Relaxed structures: In0.3125Ga0.6875As/In0.25Al0.6875Ga0.0625As on In0.25Ga0.75As(001)

Each layer is strained to the substrate's lattice, and an alloy is one quasirandom cell.

A superlattice of the two layers (Al16As48Ga16In16), relaxed in r2SCAN:
96
Lattice="8.1459 0 0 0 8.1459 0 0 0 34.773" pbc="T T T"
In 0.017 8.099 0.742
In 0.014 4.116 0.753
Ga 4.063 4.119 0.818
In 4.058 8.107 0.801
As 6.034 4.188 2.244
As 2.112 4.079 2.323
As 6.128 8.036 2.324
As 2.021 0.004 2.405
In 6.106 2.058 3.731
Ga 6.102 6.093 3.745
Ga 2.049 2.056 3.762
Ga 2.047 6.097 3.754
As 4.089 6.108 5.139
As 8.132 6.094 5.126
As 0.088 2.047 5.225
As 3.993 2.037 5.237
Ga 4.075 4.103 6.557
Ga 8.145 4.101 6.557
Ga 4.075 8.114 6.559
Ga 8.145 8.113 6.559
As 2.036 4.17 7.896
As 2.047 8.045 7.918
As 6.097 0.001 7.976
As 6.111 4.072 7.954
In 2.048 2.047 9.381
Ga 6.095 2.053 9.378
Ga 2.048 6.092 9.361
Ga 6.1 6.094 9.365
As 0.014 6.11 10.709
As 8.047 2.029 10.826
As 4.06 6.023 10.763
As 4.167 2.131 10.88
Ga 4.075 4.114 12.306
In 4.07 8.113 12.313
In 0.011 4.108 12.36
In 0.011 8.104 12.374
As 5.994 4.181 13.794
As 2.162 4.074 13.857
As 6.084 8.043 13.907
As 2.072 0.007 13.968
Ga 2.107 2.067 15.314
In 6.05 2.07 15.31
Ga 2.099 6.086 15.299
Ga 6.049 6.08 15.302
As 8.137 6.073 16.567
As 0.101 2.066 16.684
As 4.086 6.093 16.786
As 3.982 2.054 16.903
Al 4.071 8.113 18.201
In 8.139 8.104 18.184
Al 4.07 4.107 18.256
In 8.14 4.111 18.252
As 2.131 4.194 19.717
As 2.137 8.02 19.652
As 6.001 8.144 19.704
As 6.009 4.076 19.765
In 2.082 2.012 21.122
Al 6.061 2.015 21.12
Al 6.063 6.132 21.127
Al 2.08 6.132 21.17
As 8.046 1.937 22.531
As 8.136 6.212 22.464
As 4.082 6.113 22.598
As 4.174 2.035 22.665
Al 4.091 4.085 24.001
In 8.127 4.089 23.993
Al 4.091 8.135 23.999
Al 8.127 8.133 23.988
As 2.047 8.14 25.368
As 6.099 8.134 25.398
As 2.141 4.075 25.463
As 6 4.08 25.497
Ga 2.085 2.01 26.806
Al 6.068 2.009 26.808
Al 2.086 6.132 26.81
Al 6.069 6.133 26.811
As 8.144 2.017 28.096
As 8.14 6.127 28.075
As 4.083 2.012 28.28
As 4.09 6.134 28.262
Al 4.091 4.084 29.64
In 8.116 4.082 29.656
Al 4.088 8.135 29.693
In 8.115 8.135 29.718
As 2.137 4.16 31.074
As 2.147 8.06 31.141
As 5.979 0.006 31.247
As 5.996 4.068 31.183
In 2.094 2.063 32.601
Al 6.046 2.063 32.611
Al 2.086 6.083 32.551
Al 6.049 6.085 32.593
As 0.016 6.102 33.844
As 8.048 2.039 33.984
As 4.044 6.011 34.027
As 4.167 2.14 34.167
